Relaxed crystal structures

C4N6 (Cmce), relaxed in r2SCAN+rVV10:
{"group": "Cmce", "cell": {"a": 6.446, "b": 8.698, "c": 9.504}, "sites": [["C", "8f", 0, 0.1203, 0.0719], ["C", "8f", 0, 0.2525, 0.161], ["N", "8f", 0, 0.1462, 0.7391], ["N", "16g", 0.1863, 0.063, 0.0373]]}
